Relaxed surfaces of GaZnSnSb3 (C2221)

Miller indices refer to the conventional cell with roughly a = 6.2 Å, b = 18.6 Å, c = 6.2 Å. A slab's termination, or an adsorbate's site, needn't be the most stable one. Unless it was free, the lattice is the bulk crystal's, which may come from another functional.

A (153) slab (12 Ga, 36 Sb, 12 Sn and 12 Zn atoms), relaxed in r2SCAN+rVV10 with the first 29 atoms held:
72
Lattice="11.665 0 0 -3.3806 17.8148 0 0 0 24.3057" pbc="T T F"
Sb 0.358 6.681 10.111
Sn 2.92 7.844 10.196
Zn 7.075 16.745 10.189
Sb 6.134 1.906 10.625
Sb -1.257 10.981 10.717
Sn 8.73 2.982 10.797
Zn 1.194 11.895 10.804
Sb 8.743 14.946 11.102
Sb 4.644 5.905 11.285
Ga 7.072 7.001 11.366
Ga -0.457 15.911 11.369
Sb 2.941 10.188 11.754
Sb 10.37 0.953 11.853
Sn 1.266 2.116 11.938
Zn 5.421 11.017 11.931
Sb 1.1 13.993 12.367
Sb 8.754 5.253 12.459
Zn -0.46 6.167 12.547
Sn 3.695 15.068 12.539
Sb 7.089 9.218 12.844
Sb 2.991 0.177 13.028
Ga 5.418 1.273 13.108
Ga 9.554 10.183 13.112
Sb 1.287 4.46 13.496
Sb 5.335 13.04 13.595
Zn 3.767 5.289 13.673
Sn 7.897 14.203 13.681
Sb -0.554 8.265 14.11
Sb 3.72 17.339 14.202
Sb 5.112 5.215 7.192
Sb -2.596 14.02 7.251
Sb 4.043 7.904 7.552
Sb 8.045 16.731 7.641
Zn 7.58 5.341 8.015
Sn 4.457 13.487 8.014
Sn 0.083 14.093 7.979
Sb 9.403 3.479 8.118
Sb 1.918 12.048 8.208
Ga 1.784 0.255 8.499
Ga 6.119 9.198 8.538
Sn -0.889 8.909 8.672
Zn 0.022 4.368 8.927
Sb 8.179 7.689 9.041
Sb 0.564 16.649 8.964
Sb 2.118 2.791 9.294
Ga 4.653 3.931 9.487
Sb 6.182 11.661 9.475
Ga 8.677 12.726 9.643
Zn 2.959 17.39 9.599
Sb 4.728 15.607 9.964
Zn 9.777 0.367 14.403
Sn 2.159 9.348 14.415
Sb 5.366 3.442 14.627
Sb -1.926 12.292 14.706
Ga 7.951 4.268 14.802
Ga 0.582 13.403 14.919
Sn 6.096 8.415 15.408
Zn -1.337 17.17 15.396
Sb 3.56 7.171 15.535
Sb 7.835 16.298 15.566
Sn 0.269 3.037 15.689
Zn 4.522 11.848 15.801
Ga 9.491 7.374 15.866
Ga 1.85 16.881 15.987
Sb 9.307 2.427 16.139
Sb 1.954 11.516 16.179
Zn 8.022 11.439 16.354
Sn 4.354 1.56 16.474
Sb 7.471 6.186 16.728
Sb 0.064 15.259 16.74
Sb 1.733 1.352 17.325
Sb 6.018 10.412 17.423

A (110) slab (4 Ga, 12 Sb, 4 Sn and 4 Zn atoms), relaxed in r2SCAN+rVV10 with the first 10 atoms held:
24
Lattice="6.2263 0 0 0 9.8644 0 0 0 25.9619" pbc="T T F"
Sn 1.557 2.479 10.98
Sb 0.082 7.306 11.031
Ga 4.67 5.425 11.957
Sb 3.113 0.433 12.124
Zn 1.557 8.348 12.926
Sb 6.144 3.485 13.036
Sb 3.031 6.38 13.824
Zn 4.67 1.517 13.933
Sb 0 9.431 14.735
Ga 1.557 4.44 14.902
Sb 5.685 5.935 7.333
Sb 3.562 7.907 7.736
Zn 5.13 3.677 8.563
Sb 0.206 1.434 8.721
Ga 1.543 6.518 8.926
Sn 4.688 9.367 9.928
Sb 3.098 4.552 9.969
Sb 3.158 2.512 15.867
Sn 4.59 7.447 15.91
Sb 6.142 5.191 16.918
Sn 1.38 0.614 16.954
Ga 5.398 2.525 17.459
Zn 1.656 6.773 17.821
Sb 3.288 8.651 18.203

A (171) slab (20 Ga, 60 Sb, 20 Sn and 20 Zn atoms), relaxed in r2SCAN+rVV10 with the first 48 atoms held:
120
Lattice="8.7948 0 0 4.3238 36.0299 0 0 0 25.7208" pbc="T T F"
Sb 5.588 17.183 10.725
Sb 12.147 35.198 10.725
Sb 9.735 16.969 10.856
Sb 7.499 34.983 10.856
Sn 3.295 1.761 10.999
Zn 7.693 1.77 11.013
Zn 5.457 19.785 11.013
Sn 9.855 19.776 10.999
Sb 3.279 9.885 11.439
Sb 9.839 27.9 11.439
Sb 7.677 9.687 11.559
Sb 5.442 27.702 11.559
Zn 3.274 12.488 11.711
Sn 7.672 12.497 11.725
Sn 5.436 30.512 11.725
Zn 9.834 30.503 11.711
Sb 0.981 2.594 12.368
Sb 5.61 2.594 12.368
Sb 3.374 20.609 12.368
Sb 7.54 20.609 12.368
Ga 5.489 5.249 12.501
Ga 1.091 5.253 12.508
Ga 3.253 23.264 12.501
Ga 7.651 23.268 12.508
Sb 9.996 13.426 13.011
Sb 7.76 31.441 13.011
Sb 5.348 13.212 13.141
Sb 11.907 31.227 13.141
Sn 5.468 16.02 13.285
Zn 9.865 16.028 13.299
Zn 7.63 34.043 13.299
Sn 12.027 34.034 13.285
Sb 7.687 6.128 13.724
Sb 5.452 24.143 13.724
Sb 3.291 5.93 13.845
Sb 9.85 23.945 13.845
Sn 3.285 8.74 14.01
Zn 7.682 8.732 13.996
Zn 5.447 26.746 13.996
Sn 9.844 26.755 14.01
Sb 3.153 16.852 14.653
Sb 7.782 16.852 14.653
Sb 5.547 34.867 14.653
Sb 9.713 34.867 14.653
Ga 1.102 1.492 14.787
Ga 5.499 1.496 14.793
Ga 3.264 19.511 14.793
Ga 7.661 19.507 14.787
Sb 6.205 9.82 7.69
Sb 9.15 9.829 7.688
Sb 6.912 28.04 7.687
Sb 3.974 28.053 7.68
Sn 1.025 0.923 8.061
Zn 5.504 1.22 8.202
Sn 7.694 5.629 8.155
Sb 3.295 2.688 8.295
Sb 10.547 20.672 8.363
Ga 12.129 30.474 8.441
Sb 7.669 2.659 8.464
Ga 5.512 12.194 8.49
Ga 9.84 12.204 8.491
Sb 4.64 20.556 8.476
Ga 7.544 30.459 8.458
Sb 7.671 13.62 9.059
Sn 3.247 16.493 9.083
Sb 5.44 31.905 9.109
Sb 3.28 13.455 9.223
Zn 9.94 23.028 9.221
Sn 5.304 23.103 9.246
Sb 9.835 31.629 9.194
Sn 9.805 34.66 9.188
Zn 3.266 5.219 9.268
Zn 5.442 34.511 9.407
Zn 7.634 16.038 9.844
Sb 5.53 6.235 10.024
Sb 1.027 6.259 10.041
Sb 7.755 24.28 9.995
Sb 3.085 24.521 10.114
Ga 7.583 27.052 10.124
Ga 3.301 27.194 10.146
Ga 5.518 8.944 10.184
Ga 9.838 8.956 10.18
Sb 5.601 9.72 15.407
Sb 9.748 9.709 15.43
Sb 7.51 27.537 15.402
Sb 3.375 27.641 15.373
Sn 7.596 30.396 15.649
Zn 5.418 12.478 15.724
Zn 12.002 30.337 15.654
Sn 9.859 12.646 15.75
Sb 7.709 2.272 16.07
Sb 3.297 2.365 16.071
Sb 5.458 19.966 16.185
Sb 9.86 19.987 16.231
Zn 3.243 5.038 16.367
Sn 7.753 5.105 16.362
Sn 5.521 22.945 16.379
Zn 9.766 22.931 16.418
Ga 5.315 33.693 17.043
Ga 9.95 33.673 17.059
Zn 1.69 7.996 17.233
Sb 7.494 13.471 17.224
Ga 3.422 16.153 17.161
Ga 7.39 16.157 17.158
Zn 8.28 25.796 17.181
Sb 5.292 31.028 17.163
Sb 9.899 31.034 17.165
Sb 3.39 13.454 17.267
Sn 11.015 25.882 17.306
Sn 4.421 8.022 17.401
Sb 9.809 17.476 17.661
Zn 7.1 0.553 17.91
Sb 5.436 5.508 17.935
Sb 3.202 23.375 17.895
Sb 1.192 5.618 17.988
Sb 7.732 23.435 17.997
Sn 4.355 0.597 18.056
Sb 5.416 17.725 18.159
Sb 7.594 34.127 18.485
Sb 12.047 34.244 18.664

A (171) slab (20 Ga, 60 Sb, 20 Sn and 20 Zn atoms), relaxed in r2SCAN+rVV10 with the first 48 atoms held:
120
Lattice="8.7948 0 0 4.3238 36.0299 0 0 0 25.7208" pbc="T T F"
Sb 5.588 17.183 10.725
Sb 12.147 35.198 10.725
Sb 9.735 16.969 10.856
Sb 7.499 34.983 10.856
Sn 3.295 1.761 10.999
Zn 7.693 1.77 11.013
Zn 5.457 19.785 11.013
Sn 9.855 19.776 10.999
Sb 3.279 9.885 11.439
Sb 9.839 27.9 11.439
Sb 7.677 9.687 11.559
Sb 5.442 27.702 11.559
Zn 3.274 12.488 11.711
Sn 7.672 12.497 11.725
Sn 5.436 30.512 11.725
Zn 9.834 30.503 11.711
Sb 0.981 2.594 12.368
Sb 5.61 2.594 12.368
Sb 3.374 20.609 12.368
Sb 7.54 20.609 12.368
Ga 5.489 5.249 12.501
Ga 1.091 5.253 12.508
Ga 3.253 23.264 12.501
Ga 7.651 23.268 12.508
Sb 9.996 13.426 13.011
Sb 7.76 31.441 13.011
Sb 5.348 13.212 13.141
Sb 11.907 31.227 13.141
Sn 5.468 16.02 13.285
Zn 9.865 16.028 13.299
Zn 7.63 34.043 13.299
Sn 12.027 34.034 13.285
Sb 7.687 6.128 13.724
Sb 5.452 24.143 13.724
Sb 3.291 5.93 13.845
Sb 9.85 23.945 13.845
Sn 3.285 8.74 14.01
Zn 7.682 8.732 13.996
Zn 5.447 26.746 13.996
Sn 9.844 26.755 14.01
Sb 3.153 16.852 14.653
Sb 7.782 16.852 14.653
Sb 5.547 34.867 14.653
Sb 9.713 34.867 14.653
Ga 1.102 1.492 14.787
Ga 5.499 1.496 14.793
Ga 3.264 19.511 14.793
Ga 7.661 19.507 14.787
Sb 6.204 9.817 7.688
Sb 9.148 9.825 7.687
Sb 6.91 28.037 7.685
Sb 3.973 28.051 7.677
Sn 1.019 0.92 8.065
Zn 5.497 1.212 8.2
Sn 7.692 5.621 8.164
Sb 3.291 2.682 8.293
Sb 10.549 20.671 8.361
Ga 12.131 30.471 8.441
Sb 7.661 2.653 8.463
Ga 5.513 12.191 8.49
Ga 9.838 12.2 8.49
Sb 4.642 20.556 8.477
Ga 7.541 30.455 8.458
Sb 7.672 13.619 9.057
Sn 3.245 16.489 9.081
Sb 5.44 31.905 9.108
Sb 3.279 13.454 9.221
Zn 9.943 23.028 9.22
Sn 5.304 23.107 9.234
Sb 9.834 31.626 9.192
Sn 9.804 34.652 9.19
Zn 3.265 5.216 9.265
Zn 5.442 34.509 9.406
Zn 7.633 16.033 9.847
Sb 5.526 6.235 10.024
Sb 1.028 6.257 10.038
Sb 7.756 24.278 9.994
Sb 3.087 24.521 10.113
Ga 7.584 27.049 10.123
Ga 3.301 27.194 10.145
Ga 5.518 8.945 10.184
Ga 9.838 8.956 10.181
Sb 5.606 9.728 15.401
Sb 9.75 9.718 15.425
Sb 7.507 27.537 15.403
Sb 3.376 27.624 15.385
Zn 12.007 30.32 15.645
Zn 5.446 12.498 15.734
Sn 7.588 30.397 15.651
Sn 9.866 12.662 15.762
Sb 7.708 2.283 16.065
Sb 3.298 2.356 16.066
Sb 5.461 19.957 16.188
Sb 9.864 19.998 16.216
Zn 3.244 5.035 16.373
Sn 7.76 5.127 16.374
Sn 5.522 22.933 16.378
Zn 9.77 22.885 16.412
Ga 5.306 33.714 17.044
Sb 9.907 31.011 17.138
Ga 9.926 33.652 17.055
Zn 1.693 7.997 17.218
Sb 3.41 13.509 17.215
Sb 7.509 13.508 17.207
Ga 3.394 16.215 17.181
Ga 7.493 16.208 17.179
Zn 8.272 25.794 17.181
Sb 5.283 31.041 17.157
Sn 11.007 25.849 17.305
Sn 4.433 8.016 17.383
Sb 9.842 17.566 17.818
Zn 7.121 0.541 17.882
Sb 5.434 5.505 17.927
Sb 3.201 23.348 17.901
Sn 4.354 0.569 18.038
Sb 1.206 5.618 17.982
Sb 7.736 23.433 17.992
Sb 5.452 17.715 18.161
Sb 7.587 34.104 18.482
Sb 12.021 34.223 18.653

A (191) slab (12 Ga, 36 Sb, 12 Sn and 12 Zn atoms), relaxed in r2SCAN+rVV10 with the first 24 atoms held:
72
Lattice="8.7948 0 0 2.1514 21.8914 0 0 0 24.2939" pbc="T T F"
Sb 3.258 17.653 10.901
Sb 3.415 3.095 10.954
Sb 7.656 17.444 11
Sb 7.562 2.868 11.061
Sb 5.589 10.305 11.064
Sb 9.755 10.305 11.064
Zn 3.253 20.214 11.444
Sn 7.682 5.645 11.497
Zn 3.285 5.652 11.512
Ga 5.468 12.932 11.474
Ga 9.865 12.935 11.481
Sn 7.651 20.221 11.458
Sb 7.666 13.678 12.782
Sb 9.975 21.011 12.835
Sb 1.202 6.33 12.945
Sb 5.368 6.33 12.945
Sb 3.269 13.469 12.881
Sb 5.327 20.784 12.942
Sn 3.264 16.246 13.339
Zn 7.661 16.239 13.325
Sn 3.295 1.67 13.378
Zn 7.693 1.677 13.392
Ga 1.081 8.957 13.355
Ga 5.478 8.96 13.362
Sb 1.785 3.539 6.969
Sb 4.685 3.488 7.041
Sb 3.997 10.885 6.985
Sb 6.88 10.754 7.119
Sb 6.2 18.12 7.132
Sb 9.124 18.102 7.14
Zn 1.101 5.753 8.109
Zn 3.364 13.109 8.141
Sn 5.294 5.926 8.15
Sn 7.523 13.191 8.197
Ga 5.622 20.43 8.19
Ga 9.704 20.411 8.204
Sb 7.766 7.024 8.967
Sb 3.264 21.365 9.033
Sb 9.979 14.224 9.098
Sb 7.668 21.84 9.064
Sb 5.297 14.453 9.245
Sb 3.046 7.057 9.264
Sn 1.139 2.355 9.491
Zn 5.479 2.602 9.476
Zn 7.63 9.719 9.541
Sn 3.315 9.849 9.547
Ga 9.799 16.965 9.512
Ga 5.517 17.11 9.543
Sb 7.691 9.602 14.698
Sb 3.263 9.734 14.683
Sb 0.976 2.421 14.808
Sb 5.611 2.36 14.822
Sb 9.727 16.92 14.789
Sb 5.596 16.956 14.769
Ga 5.551 5.007 15.337
Ga 1.023 5.109 15.344
Zn 3.21 12.335 15.326
Sn 7.733 12.385 15.305
Zn 5.433 19.561 15.371
Sn 9.852 19.728 15.366
Ga 2.009 0.546 16.379
Ga 4.516 0.491 16.391
Zn 7.099 7.754 16.407
Zn 1.682 15.074 16.448
Sn 4.352 7.905 16.545
Sn 4.404 15.109 16.605
Sb 3.26 5.383 16.771
Sb 7.689 5.335 16.913
Sb 5.424 12.569 16.888
Sb 7.55 20.024 16.946
Sb 3.341 20.069 16.948
Sb 9.953 12.648 16.97
